Relaxed structures from a DFT study of Cu on Co's site at the basal ⟨a⟩ edge dislocation in Co (P63/mmc)

They can include metastable forms and reference structures, such as a clean host or a free molecule. Learned potentials proposed many of the starting structures, and made any amorphous part.

The defect in the dipole's cell (Co743Cu, net moment 1233.3 μB), relaxed in RPBE with the first 504 atoms held:
744
Lattice="39.1538 0 0 0.0682 24.4975 2.1788 0 0 8.7151" pbc="T T T"
Co 9.427 5.296 0.511
Co 12.111 5.293 0.528
Co 4.012 5.225 0.642
Co 6.728 5.303 0.561
Co 14.832 5.261 0.603
Co 38.115 0.956 0.746
Co 1.569 1.085 0.725
Co 4.181 1.202 0.7
Co 14.694 1.227 0.691
Co 6.795 1.272 0.68
Co 9.428 1.291 0.673
Co 12.07 1.279 0.676
Co 25.227 4.828 0.71
Co 27.77 4.785 0.712
Co 30.311 4.782 0.713
Co 32.853 4.818 0.712
Co 22.678 4.904 0.705
Co 35.397 4.888 0.71
Co 20.113 5.01 0.694
Co 37.952 4.985 0.704
Co 1.378 5.101 0.686
Co 17.511 5.135 0.667
Co 35.516 0.841 0.763
Co 5.88 9.446 0.857
Co 10.704 9.447 0.927
Co 8.297 9.457 0.914
Co 13.114 9.45 0.887
Co 8.098 3.301 1.234
Co 10.758 3.294 1.22
Co 2.815 3.167 1.345
Co 16.056 3.208 1.316
Co 5.452 3.277 1.287
Co 13.414 3.287 1.257
Co 31.605 2.765 1.446
Co 34.178 2.823 1.438
Co 36.756 2.914 1.421
Co 0.197 3.033 1.391
Co 18.688 3.068 1.37
Co 26.546 6.84 1.409
Co 29.05 6.818 1.407
Co 31.555 6.834 1.409
Co 24.046 6.899 1.417
Co 34.058 6.886 1.416
Co 21.556 6.989 1.432
Co 36.555 6.968 1.428
Co 39.034 7.077 1.449
Co 31.516 10.929 1.363
Co 33.972 10.98 1.388
Co 36.426 11.074 1.426
Co 36.335 15.195 1.408
Co 19.091 7.109 1.463
Co 2.326 7.209 1.496
Co 16.668 7.256 1.538
Co 38.873 11.199 1.466
Co 2.159 11.333 1.507
Co 16.831 11.371 1.524
Co 38.774 15.333 1.453
Co 2.073 15.455 1.482
Co 4.541 15.55 1.504
Co 7.018 15.61 1.521
Co 9.498 15.634 1.53
Co 11.977 15.621 1.527
Co 14.454 15.571 1.511
Co 4.726 7.351 1.606
Co 4.603 11.448 1.552
Co 7.053 11.51 1.598
Co 9.497 11.519 1.625
Co 11.937 11.513 1.614
Co 14.385 11.471 1.573
Co 7.105 7.394 1.748
Co 14.284 7.38 1.679
Co 9.499 7.357 1.81
Co 11.901 7.366 1.789
Co 8.084 5.301 2.708
Co 10.768 5.293 2.689
Co 13.466 5.29 2.739
Co 2.685 5.163 2.847
Co 16.184 5.202 2.819
Co 5.364 5.279 2.782
Co 24.104 8.946 2.848
Co 26.58 8.887 2.831
Co 29.059 8.865 2.824
Co 31.539 8.88 2.83
Co 34.017 8.931 2.846
Co 33.962 13.03 2.791
Co 36.408 13.135 2.837
Co 36.248 17.255 2.838
Co 36.815 0.895 2.934
Co 0.264 1.021 2.915
Co 2.875 1.147 2.892
Co 5.487 1.244 2.867
Co 16.001 1.18 2.883
Co 8.109 1.286 2.854
Co 10.75 1.288 2.852
Co 13.384 1.26 2.861
Co 26.499 4.802 2.89
Co 29.041 4.779 2.891
Co 31.582 4.795 2.891
Co 34.124 4.849 2.89
Co 23.953 4.862 2.887
Co 36.673 4.933 2.886
Co 0.084 5.042 2.875
Co 21.398 4.954 2.88
Co 18.818 5.07 2.862
Co 21.639 9.041 2.872
Co 36.488 9.019 2.867
Co 38.945 9.135 2.894
Co 19.189 9.169 2.905
Co 2.234 9.27 2.934
Co 38.848 13.268 2.879
Co 2.138 13.397 2.919
Co 38.682 17.392 2.898
Co 2 17.507 2.923
Co 4.494 17.596 2.936
Co 14.507 17.618 2.94
Co 6.996 17.656 2.944
Co 9.501 17.681 2.947
Co 12.005 17.668 2.946
Co 1.774 21.559 2.94
Co 4.356 21.657 2.92
Co 6.929 21.723 2.91
Co 12.077 21.736 2.91
Co 14.652 21.68 2.919
Co 9.502 21.751 2.907
Co 34.22 0.796 2.95
Co 16.754 9.315 2.956
Co 4.665 9.403 2.997
Co 14.325 9.43 3.032
Co 4.591 13.5 2.958
Co 14.402 13.522 2.971
Co 7.047 13.562 2.987
Co 9.499 13.581 2.998
Co 11.949 13.57 2.994
Co 35.703 21.3 3.024
Co 38.328 21.434 2.974
Co 9.501 9.449 3.107
Co 7.091 9.462 3.068
Co 11.908 9.45 3.091
Co 6.774 3.299 3.437
Co 9.428 3.297 3.399
Co 12.088 3.293 3.412
Co 1.503 3.099 3.549
Co 17.375 3.14 3.523
Co 4.133 3.23 3.496
Co 14.736 3.26 3.465
Co 32.892 2.789 3.622
Co 35.466 2.864 3.609
Co 38.051 2.971 3.586
Co 27.798 6.824 3.586
Co 30.302 6.821 3.586
Co 22.799 6.94 3.602
Co 25.295 6.865 3.591
Co 32.807 6.855 3.591
Co 35.308 6.923 3.6
Co 20.319 7.046 3.622
Co 37.798 7.02 3.615
Co 1.109 7.141 3.646
Co 32.744 10.949 3.552
Co 35.2 11.022 3.585
Co 37.65 11.134 3.625
Co 35.12 15.127 3.555
Co 37.553 15.265 3.612
Co 0.845 15.397 3.647
Co 3.142 19.59 3.646
Co 5.689 19.667 3.643
Co 8.231 19.712 3.642
Co 10.772 19.718 3.642
Co 13.314 19.685 3.644
Co 36.955 23.383 3.635
Co 0.411 23.512 3.613
Co 3.012 23.633 3.595
Co 5.606 23.722 3.579
Co 13.402 23.739 3.573
Co 15.998 23.662 3.589
Co 8.2 23.768 3.565
Co 10.802 23.773 3.561
Co 17.873 7.18 3.671
Co 3.531 7.281 3.721
Co 0.939 11.266 3.665
Co 18.051 11.304 3.68
Co 3.38 11.396 3.708
Co 15.61 11.429 3.727
Co 3.305 15.506 3.672
Co 15.69 15.533 3.68
Co 5.779 15.585 3.692
Co 8.258 15.627 3.706
Co 10.738 15.632 3.709
Co 13.216 15.601 3.699
Co 37.147 19.369 3.677
Co 0.583 19.487 3.654
Co 34.343 23.275 3.661
Co 15.473 7.331 3.782
Co 5.828 11.487 3.755
Co 8.277 11.519 3.794
Co 10.717 11.517 3.803
Co 13.16 11.499 3.775
Co 5.916 7.396 3.861
Co 13.095 7.382 3.925
Co 8.299 7.373 3.97
Co 10.701 7.354 3.988
Co 6.728 5.302 4.919
Co 9.427 5.296 4.868
Co 12.111 5.294 4.886
Co 14.694 1.227 5.049
Co 6.795 1.272 5.037
Co 9.428 1.291 5.031
Co 12.07 1.279 5.034
Co 1.378 5.101 5.043
Co 17.511 5.135 5.024
Co 4.011 5.226 4.999
Co 14.831 5.261 4.96
Co 25.342 8.911 5.017
Co 27.82 8.871 5.004
Co 30.299 8.868 5.004
Co 32.779 8.901 5.016
Co 22.87 8.989 5.038
Co 35.254 8.971 5.035
Co 35.186 13.076 4.993
Co 37.628 13.2 5.037
Co 35.048 17.182 4.961
Co 35.516 0.841 5.121
Co 38.115 0.956 5.104
Co 1.569 1.085 5.083
Co 4.181 1.202 5.058
Co 25.227 4.828 5.067
Co 27.77 4.785 5.07
Co 30.311 4.782 5.07
Co 32.853 4.818 5.07
Co 22.678 4.904 5.063
Co 35.397 4.888 5.068
Co 20.113 5.01 5.052
Co 37.952 4.985 5.061
Co 20.412 9.102 5.065
Co 37.719 9.074 5.058
Co 1.014 9.201 5.09
Co 17.97 9.241 5.106
Co 3.45 9.34 5.14
Co 0.915 13.334 5.078
Co 3.363 13.453 5.117
Co 15.628 13.481 5.131
Co 37.459 17.326 5.054
Co 0.76 17.452 5.092
Co 3.245 17.555 5.109
Co 5.744 17.63 5.119
Co 13.257 17.647 5.123
Co 8.248 17.673 5.125
Co 10.753 17.679 5.126
Co 0.477 21.499 5.134
Co 3.067 21.612 5.108
Co 5.642 21.695 5.093
Co 8.215 21.742 5.087
Co 10.789 21.749 5.087
Co 13.364 21.713 5.092
Co 5.88 9.446 5.214
Co 15.539 9.382 5.171
Co 13.114 9.45 5.245
Co 5.819 13.536 5.153
Co 8.274 13.576 5.174
Co 10.724 13.579 5.176
Co 13.175 13.552 5.164
Co 37.018 21.367 5.176
Co 10.704 9.447 5.285
Co 8.297 9.457 5.272
Co 5.452 3.278 5.645
Co 8.099 3.301 5.591
Co 10.759 3.294 5.577
Co 13.414 3.287 5.615
Co 0.197 3.033 5.748
Co 18.688 3.068 5.727
Co 2.815 3.167 5.703
Co 16.056 3.208 5.674
Co 31.516 10.929 5.72
Co 33.972 10.98 5.746
Co 6.902 23.75 5.75
Co 9.5 23.775 5.739
Co 12.103 23.761 5.744
Co 31.605 2.765 5.803
Co 34.178 2.823 5.795
Co 36.756 2.914 5.778
Co 26.546 6.84 5.767
Co 29.05 6.818 5.765
Co 31.555 6.834 5.767
Co 24.046 6.899 5.774
Co 34.058 6.886 5.774
Co 21.556 6.989 5.789
Co 36.555 6.968 5.786
Co 19.091 7.109 5.82
Co 39.034 7.077 5.806
Co 36.426 11.074 5.784
Co 38.873 11.199 5.823
Co 36.335 15.195 5.766
Co 38.774 15.333 5.81
Co 2.073 15.455 5.839
Co 38.447 19.429 5.842
Co 1.865 19.542 5.828
Co 4.416 19.633 5.823
Co 6.96 19.694 5.821
Co 9.501 19.72 5.82
Co 12.043 19.706 5.822
Co 14.587 19.655 5.824
Co 35.649 23.324 5.827
Co 38.261 23.447 5.803
Co 1.712 23.575 5.783
Co 4.309 23.683 5.766
Co 14.7 23.706 5.76
Co 2.326 7.209 5.854
Co 16.668 7.256 5.895
Co 2.159 11.333 5.865
Co 4.603 11.448 5.91
Co 16.831 11.371 5.882
Co 14.385 11.471 5.93
Co 4.541 15.55 5.861
Co 7.018 15.61 5.879
Co 9.498 15.634 5.888
Co 11.977 15.621 5.884
Co 14.454 15.571 5.869
Co 35.831 19.305 5.878
Co 4.726 7.352 5.964
Co 14.284 7.38 6.036
Co 7.053 11.51 5.956
Co 9.497 11.519 5.982
Co 11.937 11.513 5.972
Co 7.105 7.393 6.106
Co 11.901 7.366 6.147
Co 9.498 7.357 6.167
Co 10.768 5.293 7.047
Co 5.364 5.28 7.14
Co 8.084 5.301 7.065
Co 13.467 5.29 7.097
Co 33.962 13.03 7.148
Co 2.875 1.147 7.249
Co 5.487 1.244 7.225
Co 16.001 1.18 7.24
Co 8.109 1.286 7.211
Co 10.75 1.288 7.21
Co 13.385 1.26 7.218
Co 26.499 4.802 7.247
Co 29.041 4.779 7.249
Co 31.582 4.795 7.249
Co 34.124 4.849 7.248
Co 23.953 4.862 7.244
Co 36.673 4.933 7.244
Co 0.084 5.042 7.233
Co 21.398 4.954 7.237
Co 18.818 5.07 7.22
Co 2.685 5.163 7.205
Co 16.184 5.202 7.176
Co 24.104 8.946 7.205
Co 26.58 8.887 7.188
Co 29.059 8.865 7.181
Co 31.539 8.88 7.188
Co 34.017 8.931 7.204
Co 21.639 9.041 7.229
Co 36.488 9.019 7.225
Co 36.408 13.135 7.194
Co 38.848 13.268 7.237
Co 36.248 17.255 7.195
Co 34.22 0.796 7.308
Co 36.815 0.895 7.292
Co 0.264 1.021 7.273
Co 38.945 9.135 7.252
Co 19.189 9.169 7.262
Co 2.234 9.27 7.291
Co 16.754 9.314 7.314
Co 2.138 13.397 7.276
Co 4.591 13.5 7.315
Co 14.402 13.522 7.328
Co 7.047 13.562 7.345
Co 38.682 17.392 7.256
Co 2 17.507 7.28
Co 4.494 17.596 7.293
Co 14.507 17.618 7.297
Co 6.996 17.656 7.302
Co 9.501 17.681 7.305
Co 12.005 17.668 7.304
Co 38.328 21.434 7.332
Co 1.774 21.558 7.298
Co 4.356 21.658 7.278
Co 6.929 21.723 7.268
Co 12.077 21.736 7.267
Co 14.652 21.68 7.276
Co 9.502 21.751 7.265
Co 4.665 9.403 7.354
Co 14.325 9.43 7.389
Co 7.091 9.461 7.426
Co 11.908 9.45 7.449
Co 9.499 13.581 7.356
Co 11.949 13.57 7.351
Co 35.703 21.3 7.382
Co 9.501 9.449 7.464
Co 6.773 3.299 7.794
Co 9.428 3.296 7.756
Co 12.088 3.293 7.769
Co 14.736 3.26 7.823
Co 38.051 2.971 7.944
Co 1.503 3.099 7.906
Co 17.375 3.14 7.881
Co 4.133 3.23 7.853
Co 27.798 6.824 7.944
Co 30.302 6.821 7.944
Co 25.295 6.865 7.948
Co 32.807 6.855 7.948
Co 32.744 10.949 7.909
Co 35.2 11.022 7.943
Co 35.12 15.127 7.912
Co 5.605 23.722 7.937
Co 13.402 23.739 7.93
Co 15.998 23.662 7.947
Co 8.2 23.768 7.922
Co 10.802 23.773 7.919
Co 32.892 2.789 7.979
Co 35.466 2.864 7.967
Co 22.799 6.94 7.959
Co 35.308 6.923 7.958
Co 20.319 7.046 7.98
Co 37.798 7.02 7.973
Co 1.109 7.141 8.003
Co 17.873 7.18 8.028
Co 37.65 11.134 7.982
Co 0.939 11.266 8.022
Co 18.051 11.304 8.037
Co 37.553 15.265 7.969
Co 0.845 15.397 8.005
Co 3.305 15.506 8.03
Co 15.69 15.532 8.037
Co 5.779 15.585 8.049
Co 37.147 19.368 8.035
Co 0.583 19.487 8.012
Co 3.142 19.59 8.003
Co 5.689 19.667 8
Co 8.231 19.712 7.999
Co 10.772 19.718 8
Co 13.314 19.685 8.001
Co 34.343 23.275 8.018
Co 36.955 23.383 7.993
Co 0.411 23.512 7.971
Co 3.012 23.633 7.953
Co 3.531 7.281 8.078
Co 15.473 7.33 8.139
Co 3.38 11.396 8.066
Co 15.61 11.429 8.085
Co 5.828 11.487 8.112
Co 13.16 11.5 8.132
Co 8.258 15.627 8.063
Co 10.738 15.632 8.067
Co 13.216 15.601 8.056
Co 5.916 7.397 8.218
Co 8.276 11.519 8.152
Co 10.717 11.517 8.16
Co 8.298 7.372 8.327
Co 10.701 7.354 8.346
Co 13.095 7.382 8.282
Co 35.186 13.076 9.35
Co 35.048 17.182 9.318
Co 25.342 8.911 9.374
Co 27.82 8.871 9.362
Co 30.299 8.868 9.361
Co 32.779 8.901 9.373
Co 22.87 8.989 9.395
Co 35.254 8.971 9.392
Co 20.412 9.102 9.423
Co 37.719 9.074 9.416
Co 1.014 9.201 9.448
Co 37.628 13.2 9.395
Co 0.915 13.334 9.435
Co 37.459 17.326 9.411
Co 0.76 17.452 9.449
Co 5.642 21.695 9.45
Co 8.215 21.742 9.444
Co 10.789 21.749 9.444
Co 13.364 21.713 9.449
Co 17.97 9.241 9.464
Co 3.45 9.34 9.498
Co 15.539 9.382 9.529
Co 3.363 13.453 9.475
Co 5.819 13.536 9.511
Co 15.628 13.481 9.489
Co 8.274 13.576 9.531
Co 10.724 13.579 9.534
Co 13.175 13.551 9.521
Co 3.245 17.555 9.466
Co 5.744 17.63 9.477
Co 13.257 17.647 9.48
Co 8.248 17.673 9.482
Co 10.753 17.679 9.484
Co 37.018 21.367 9.533
Co 0.477 21.499 9.492
Co 3.066 21.612 9.465
Co 1.712 23.575 10.14
Co 4.309 23.683 10.124
Co 6.902 23.75 10.108
Co 14.7 23.706 10.117
Co 9.5 23.776 10.097
Co 12.103 23.761 10.102
Co 35.831 19.305 10.236
Co 38.447 19.429 10.2
Co 1.865 19.542 10.185
Co 4.416 19.632 10.18
Co 6.96 19.694 10.178
Co 9.501 19.72 10.178
Co 12.043 19.706 10.179
Co 14.587 19.655 10.181
Co 35.649 23.324 10.184
Co 38.261 23.447 10.16
Co 19.924 0.987 0.742
Co 17.309 1.121 0.718
Co 27.725 0.734 0.793
Co 30.328 0.729 0.793
Co 25.127 0.777 0.779
Co 32.924 0.763 0.779
Co 22.531 0.864 0.761
Co 24.244 15.071 1.34
Co 29.032 2.749 1.447
Co 23.88 2.838 1.432
Co 26.457 2.773 1.444
Co 21.295 2.939 1.409
Co 26.615 10.936 1.365
Co 29.065 10.918 1.356
Co 24.162 10.995 1.392
Co 21.711 11.098 1.433
Co 21.815 15.22 1.411
Co 19.269 11.233 1.478
Co 19.376 15.363 1.458
Co 16.923 15.484 1.488
Co 29.079 17.143 2.544
Co 26.677 17.12 2.59
Co 31.477 17.116 2.583
Co 26.628 12.989 2.749
Co 29.07 12.981 2.729
Co 31.512 12.982 2.747
Co 24.288 17.111 2.711
Co 33.857 17.119 2.71
Co 24.179 13.043 2.794
Co 21.735 13.158 2.84
Co 21.902 17.28 2.839
Co 23.829 0.813 2.949
Co 21.228 0.922 2.93
Co 18.617 1.055 2.909
Co 19.297 13.3 2.886
Co 16.854 13.429 2.931
Co 19.471 17.422 2.9
Co 16.999 17.535 2.926
Co 17.233 21.588 2.937
Co 26.425 0.748 2.966
Co 29.027 0.726 2.974
Co 31.627 0.739 2.966
Co 22.461 21.32 3.025
Co 19.834 21.465 2.972
Co 25.105 21.239 3.092
Co 27.766 21.211 3.13
Co 30.418 21.202 3.128
Co 33.066 21.208 3.082
Co 30.277 15.046 3.432
Co 27.87 15.051 3.432
Co 27.841 10.923 3.537
Co 30.29 10.92 3.536
Co 32.691 15.042 3.481
Co 25.457 15.056 3.485
Co 25.169 2.8 3.618
Co 27.744 2.756 3.625
Co 30.319 2.752 3.626
Co 22.59 2.884 3.601
Co 19.995 3.001 3.57
Co 22.935 11.041 3.59
Co 25.389 10.96 3.555
Co 20.489 11.163 3.634
Co 23.028 15.148 3.558
Co 20.597 15.292 3.616
Co 15.861 19.616 3.647
Co 21.217 23.411 3.629
Co 18.601 23.545 3.607
Co 18.151 15.427 3.653
Co 34.493 19.244 3.731
Co 21.008 19.395 3.674
Co 18.419 19.517 3.654
Co 26.45 23.226 3.677
Co 29.092 23.214 3.684
Co 31.728 23.22 3.678
Co 23.833 23.288 3.659
Co 26.429 19.213 3.831
Co 29.094 19.204 3.849
Co 31.772 19.196 3.812
Co 23.675 19.254 3.75
Co 27.878 17.134 4.735
Co 30.281 17.135 4.732
Co 25.486 17.124 4.814
Co 32.668 17.099 4.816
Co 25.403 13.01 4.949
Co 27.85 12.983 4.913
Co 30.29 12.979 4.912
Co 32.736 12.998 4.946
Co 22.956 13.097 4.996
Co 20.516 13.228 5.042
Co 23.104 17.196 4.967
Co 25.126 0.776 5.138
Co 32.924 0.762 5.137
Co 22.529 0.862 5.119
Co 19.924 0.987 5.099
Co 17.309 1.121 5.075
Co 18.076 13.368 5.088
Co 20.695 17.354 5.056
Co 18.239 17.482 5.094
Co 15.755 17.58 5.113
Co 18.53 21.53 5.131
Co 15.941 21.639 5.105
Co 27.725 0.731 5.151
Co 30.328 0.727 5.15
Co 34.385 21.242 5.231
Co 23.78 21.266 5.236
Co 21.144 21.394 5.172
Co 26.429 21.213 5.294
Co 29.087 21.205 5.313
Co 31.744 21.198 5.288
Co 26.665 15.047 5.631
Co 31.482 15.038 5.631
Co 29.074 15.051 5.605
Co 26.615 10.937 5.721
Co 29.065 10.919 5.714
Co 24.162 10.996 5.749
Co 24.245 15.093 5.699
Co 33.904 15.071 5.696
Co 29.032 2.748 5.805
Co 23.881 2.837 5.789
Co 26.457 2.773 5.801
Co 21.295 2.938 5.766
Co 21.711 11.099 5.79
Co 19.27 11.233 5.835
Co 21.814 15.218 5.77
Co 19.376 15.363 5.815
Co 16.923 15.484 5.846
Co 19.71 19.459 5.839
Co 17.138 19.57 5.828
Co 33.038 23.24 5.85
Co 22.521 23.349 5.822
Co 19.906 23.478 5.796
Co 17.298 23.608 5.776
Co 22.325 19.327 5.875
Co 27.77 23.217 5.86
Co 30.412 23.21 5.86
Co 25.139 23.255 5.853
Co 25.029 19.225 5.955
Co 27.739 19.203 6.016
Co 30.422 19.201 6.017
Co 33.132 19.203 5.952
Co 26.68 17.119 6.937
Co 29.078 17.146 6.902
Co 31.477 17.115 6.94
Co 24.178 13.045 7.15
Co 26.629 12.989 7.105
Co 29.07 12.981 7.087
Co 31.512 12.982 7.104
Co 24.303 17.147 7.073
Co 33.857 17.119 7.068
Co 21.735 13.16 7.198
Co 19.297 13.3 7.244
Co 21.906 17.278 7.197
Co 29.027 0.725 7.331
Co 31.627 0.74 7.323
Co 23.828 0.813 7.306
Co 26.426 0.75 7.322
Co 21.229 0.921 7.289
Co 18.617 1.055 7.267
Co 16.853 13.429 7.289
Co 19.472 17.421 7.257
Co 16.999 17.534 7.284
Co 19.831 21.466 7.328
Co 17.233 21.588 7.295
Co 25.105 21.217 7.446
Co 33.066 21.208 7.439
Co 22.452 21.328 7.375
Co 27.765 21.207 7.482
Co 30.42 21.201 7.485
Co 30.279 15.045 7.789
Co 32.691 15.042 7.839
Co 25.458 15.055 7.838
Co 27.872 15.052 7.791
Co 19.995 3 7.928
Co 27.841 10.924 7.894
Co 30.29 10.92 7.894
Co 22.936 11.042 7.947
Co 25.388 10.96 7.911
Co 23.03 15.149 7.915
Co 25.169 2.801 7.975
Co 27.745 2.756 7.983
Co 30.319 2.752 7.983
Co 22.589 2.884 7.959
Co 20.49 11.163 7.992
Co 20.597 15.293 7.973
Co 18.152 15.427 8.011
Co 20.998 19.395 8.031
Co 18.418 19.517 8.012
Co 15.86 19.616 8.004
Co 26.454 23.224 8.036
Co 29.092 23.21 8.039
Co 31.728 23.22 8.036
Co 23.827 23.288 8.015
Co 21.211 23.412 7.988
Co 18.6 23.545 7.965
Co 34.492 19.244 8.089
Co 23.621 19.27 8.071
Co 26.416 19.201 8.161
Co 29.089 19.204 8.204
Co 31.772 19.196 8.169
Co 27.874 17.144 9.092
Co 30.278 17.134 9.089
Co 25.488 17.075 9.176
Co 32.667 17.1 9.174
Co 25.405 13.008 9.304
Co 27.851 12.981 9.269
Co 30.29 12.979 9.27
Co 32.736 12.998 9.304
Co 23.111 17.199 9.319
Co 22.954 13.092 9.351
Co 20.516 13.229 9.4
Co 18.076 13.368 9.445
Co 20.694 17.352 9.412
Co 18.24 17.482 9.452
Co 15.755 17.58 9.47
Co 21.14 21.395 9.53
Co 18.53 21.53 9.488
Co 15.941 21.639 9.463
Co 26.443 21.228 9.637
Co 31.744 21.198 9.645
Co 34.385 21.243 9.589
Co 23.77 21.281 9.584
Co 29.094 21.207 9.67
Co 26.667 15.043 9.99
Co 31.482 15.038 9.988
Co 29.074 15.052 9.961
Co 33.904 15.072 10.053
Co 17.298 23.608 10.134
Co 22.31 19.325 10.223
Co 19.708 19.458 10.2
Co 17.137 19.57 10.186
Co 27.771 23.214 10.219
Co 30.412 23.212 10.219
Co 33.038 23.24 10.207
Co 22.522 23.34 10.181
Co 25.141 23.264 10.202
Co 19.905 23.478 10.154
Cu 25.04 19.216 10.311
Co 33.133 19.204 10.31
Co 27.768 19.21 10.378
Co 30.425 19.2 10.374
